Relaxed structures: P63mc GaN(11-20) on R-3m CaCN2(01-12)

2 cells of GaN(11-20) on 3 of CaCN2(01-12), with [0001] along [01-1-1]; the film is strained by +3.8% and −0.2% in the plane and −0.7% along its normal. The learned potential PET-MAD placed the film on the substrate, for up to three pairs of terminations. DFT then relaxed up to 6 Å on each side of the interface, with the rest of the substrate held and the rest of the film rigid, and the same atoms of each slab alone.

The strained slab of P63mc GaN(11-20) alone (48 Ga and 48 N atoms), relaxed in r2SCAN+rVV10:
96
Lattice="0 5.3789 0 -11.0007 0 0 0 0 30.72" pbc="T T F"
N -7.581 1.155 6.706
N -2.081 1.155 6.706
N -9.387 3.844 6.706
N -3.886 3.844 6.706
Ga -9.206 2.023 6.91
Ga -3.706 2.023 6.91
Ga -7.762 4.712 6.91
Ga -2.262 4.712 6.91
N -10.325 1.186 8.244
N -4.825 1.187 8.244
Ga -6.632 1.883 8.209
Ga -1.131 1.883 8.209
N -6.644 3.876 8.244
N -1.144 3.876 8.244
Ga -10.337 4.572 8.209
Ga -4.836 4.572 8.209
N -7.562 1.2 9.835
N -2.062 1.2 9.835
N -9.406 3.89 9.835
N -3.906 3.889 9.835
Ga -9.395 1.891 9.852
Ga -3.894 1.89 9.852
Ga -7.574 4.58 9.852
Ga -2.074 4.58 9.852
N -10.323 1.195 11.412
N -4.823 1.195 11.413
Ga -6.651 1.888 11.407
Ga -1.15 1.888 11.407
N -6.646 3.885 11.413
N -1.146 3.885 11.413
Ga -10.319 4.578 11.407
Ga -4.818 4.578 11.407
N -7.57 1.198 12.986
N -2.07 1.198 12.986
Ga -9.401 1.891 12.986
Ga -3.901 1.891 12.986
N -9.399 3.888 12.987
N -3.899 3.888 12.987
Ga -7.569 4.58 12.987
Ga -2.069 4.58 12.987
N -10.32 1.198 14.566
N -4.82 1.198 14.566
Ga -6.651 1.891 14.566
Ga -1.15 1.891 14.566
N -6.649 3.888 14.567
N -1.149 3.888 14.567
Ga -10.32 4.58 14.567
Ga -4.819 4.58 14.567
N -7.57 1.198 16.146
N -2.07 1.198 16.146
Ga -9.401 1.891 16.147
Ga -3.901 1.891 16.147
N -9.399 3.888 16.147
N -3.899 3.888 16.147
Ga -7.569 4.58 16.148
Ga -2.069 4.58 16.148
N -10.32 1.198 17.727
N -4.82 1.198 17.727
Ga -6.651 1.891 17.727
Ga -1.15 1.891 17.727
N -6.649 3.888 17.728
N -1.149 3.888 17.728
Ga -10.32 4.58 17.728
Ga -4.819 4.58 17.728
N -7.57 1.198 19.307
N -2.07 1.198 19.307
Ga -9.401 1.891 19.308
Ga -3.901 1.891 19.308
N -9.399 3.888 19.308
N -3.899 3.888 19.308
Ga -7.569 4.58 19.308
Ga -2.069 4.58 19.308
N -10.311 1.206 20.889
N -4.811 1.206 20.889
Ga -6.643 1.897 20.861
Ga -1.143 1.897 20.861
N -6.658 3.896 20.888
N -1.157 3.896 20.888
Ga -10.325 4.587 20.862
Ga -4.825 4.587 20.862
N -7.571 1.196 22.476
N -2.07 1.196 22.476
Ga -9.378 1.891 22.51
Ga -3.878 1.891 22.51
N -9.397 3.886 22.476
N -3.897 3.886 22.476
Ga -7.589 4.58 22.51
Ga -2.089 4.58 22.51
Ga -6.45 2.03 23.803
Ga -0.95 2.03 23.803
Ga -10.517 4.72 23.803
Ga -5.016 4.72 23.803
N -10.327 1.16 24.016
N -4.827 1.16 24.016
N -6.641 3.851 24.017
N -1.141 3.851 24.017
